Relaxed structures: I-4 Ti3Ge(110) on Fm-3m Au(110)

2 cells of Ti3Ge(110) on 6 of Au(110), with [001] along [1-1-2]; the film is strained by −1.1% and −1.8% in the plane and +1.0% along its normal. The learned potential PET-MAD placed the film on the substrate, for up to three pairs of terminations. DFT then relaxed up to 6 Å on each side of the interface, with the rest of the substrate held and the rest of the film rigid, and the same atoms of each slab alone.

The interface (48 Au, 16 Ge and 48 Ti atoms), relaxed in r2SCAN+rVV10:
112
Lattice="2.9074 4.1116 0 -11.6294 8.2232 0 0 0 38.4" pbc="T T F"
Au -1.448 2.052 6.935
Au -7.262 6.164 6.935
Au -4.355 6.164 6.935
Au -1.447 6.164 6.935
Au -10.17 10.275 6.935
Au -7.262 10.275 6.935
Au -5.81 4.108 8.194
Au -2.903 4.108 8.194
Au 0.005 4.108 8.194
Au -11.625 8.22 8.194
Au -8.717 8.22 8.194
Au -5.81 8.22 8.194
Au -1.45 2.054 9.778
Au -7.264 6.166 9.778
Au -4.357 6.166 9.778
Au -1.45 6.166 9.778
Au -10.172 10.278 9.778
Au -7.264 10.278 9.778
Au 0.002 0.001 11.192
Au -5.813 4.112 11.192
Au -2.906 4.112 11.192
Au 0.002 4.112 11.192
Au -8.72 8.224 11.192
Au -5.813 8.224 11.192
Au -1.523 1.952 12.648
Au -1.541 6.022 12.64
Au 1.522 2.181 12.657
Au -4.492 6.011 12.677
Au -7.211 6.364 12.747
Au -7.16 10.478 12.652
Au -3.108 7.868 14.001
Au -3.121 3.831 14.074
Au -0.221 3.931 14.076
Au -11.444 8.47 14.114
Au -5.687 8.594 14.129
Au -8.495 8.656 14.144
Au -1.803 1.734 15.587
Au 1.577 2.561 15.617
Au -4.824 5.497 15.603
Au -6.788 10.841 15.581
Au -1.791 5.614 15.674
Au -6.832 7.143 16.038
Au -3.511 7.492 16.752
Au 0.282 0.438 16.932
Au -3.425 3.578 16.999
Au -8.353 9.178 17.045
Au -0.545 3.581 17.309
Au -5.288 9.47 17.549
Ti 1.721 2.726 18.546
Ti 0.731 5.599 18.493
Ti -5.352 4.964 18.602
Ti -2.122 5.677 18.595
Ti -6.739 7.421 18.758
Ti -9.546 7.517 18.786
Ge -4.192 7.121 19.309
Ge 0.075 0.798 19.46
Ge -3.429 3.475 19.58
Ge -7.953 9.514 19.625
Ti -0.771 3.401 20.103
Ti -5.222 9.495 20.249
Ti -2.706 7.823 21.213
Ti -5.734 6.434 21.34
Ti -10.052 9.854 21.255
Ti 1.479 4.354 21.419
Ti -3.151 5.065 21.527
Ti -7.602 11.192 21.533
Ti -0.535 5.971 21.584
Ti -7.846 7.971 21.637
Ti -0.648 3.335 22.809
Ti -4.978 9.493 22.86
Ge 0.242 0.839 23.294
Ge -4.101 7 23.264
Ge -3.005 3.421 23.793
Ti -5.236 4.752 23.809
Ge -7.366 9.588 23.793
Ti -9.597 10.919 23.809
Ti -2.023 5.784 24.215
Ti -9.291 7.84 24.215
Ti 0.738 5.196 24.348
Ti -6.53 7.252 24.348
Ti -1.092 3.408 25.744
Ti -5.453 9.576 25.744
Ti 0.379 0.989 25.874
Ti -3.982 7.156 25.874
Ge 1.399 3.399 26.296
Ti -3.887 3.769 26.281
Ge -5.869 5.455 26.296
Ti -8.248 9.936 26.281
Ge -2.113 5.567 26.835
Ge -9.381 7.623 26.835
Ti 0.552 5.612 27.301
Ti -6.717 7.668 27.301
Ti -4.347 5.797 28.412
Ti -8.708 11.965 28.412
Ti 0.156 2.381 28.521
Ti -4.205 8.549 28.521
Ti -2.051 3.939 28.892
Ti -1.699 7 28.939
Ti -8.968 9.056 28.939
Ti -6.412 10.106 28.892
Ti 0.832 5.452 30.016
Ti -6.436 7.508 30.016
Ge 1.768 2.928 30.613
Ge -5.5 4.984 30.613
Ti -3.734 6.835 30.841
Ti -11.003 8.891 30.841
Ti -3.43 3.641 31.314
Ge -1.597 5.462 31.25
Ge -8.865 7.518 31.25
Ti -7.791 9.808 31.314
Ti -0.613 3.169 31.42
Ti -4.974 9.337 31.42

The strained slab of I-4 Ti3Ge(110) alone (16 Ge and 48 Ti atoms), relaxed in r2SCAN+rVV10:
64
Lattice="2.9074 4.1116 0 -11.6294 8.2232 0 0 0 25.92" pbc="T T F"
Ti 0.388 5.562 6.647
Ti -6.881 7.618 6.647
Ge -0.027 1.368 6.775
Ti 1.818 3.132 6.752
Ti -5.451 5.187 6.752
Ge -4.388 7.535 6.775
Ti -2.365 5.968 7.125
Ti -9.633 8.024 7.125
Ge -3.502 3.664 7.335
Ge -7.864 9.831 7.335
Ti -0.855 3.614 8.016
Ti -5.216 9.781 8.016
Ti 1.592 4.493 9.116
Ti -5.677 6.549 9.116
Ti -2.886 7.892 9.076
Ti -10.155 9.947 9.076
Ti -0.579 6.064 9.456
Ti -7.848 8.119 9.456
Ti -3.146 5.002 9.572
Ti -7.507 11.17 9.572
Ti -0.617 3.387 10.693
Ti -4.977 9.554 10.693
Ge 0.242 0.854 11.167
Ge -4.119 7.022 11.167
Ge -2.986 3.426 11.704
Ti -5.216 4.757 11.72
Ge -7.347 9.594 11.704
Ti -9.578 10.924 11.72
Ti -2.003 5.789 12.126
Ti -9.272 7.845 12.126
Ti 0.758 5.201 12.259
Ti -6.511 7.257 12.259
Ti -1.072 3.413 13.655
Ti -5.434 9.581 13.655
Ti 0.399 0.994 13.785
Ti -3.962 7.162 13.785
Ge 1.419 3.404 14.207
Ti -3.868 3.774 14.192
Ge -5.85 5.46 14.207
Ti -8.229 9.941 14.192
Ge -2.093 5.573 14.746
Ge -9.361 7.628 14.746
Ti 0.571 5.617 15.212
Ti -6.697 7.673 15.212
Ti -4.327 5.803 16.323
Ti -8.688 11.97 16.323
Ti 0.176 2.386 16.432
Ti -4.185 8.554 16.432
Ti -2.031 3.944 16.803
Ti -1.68 7.006 16.85
Ti -8.948 9.061 16.85
Ti -6.393 10.111 16.803
Ti 0.852 5.457 17.927
Ti -6.417 7.513 17.927
Ge 1.787 2.933 18.524
Ge -5.481 4.989 18.524
Ti -3.715 6.841 18.752
Ti -10.983 8.896 18.752
Ti -3.411 3.646 19.225
Ge -1.577 5.467 19.161
Ge -8.846 7.523 19.161
Ti -7.772 9.813 19.225
Ti -0.593 3.175 19.331
Ti -4.954 9.342 19.331
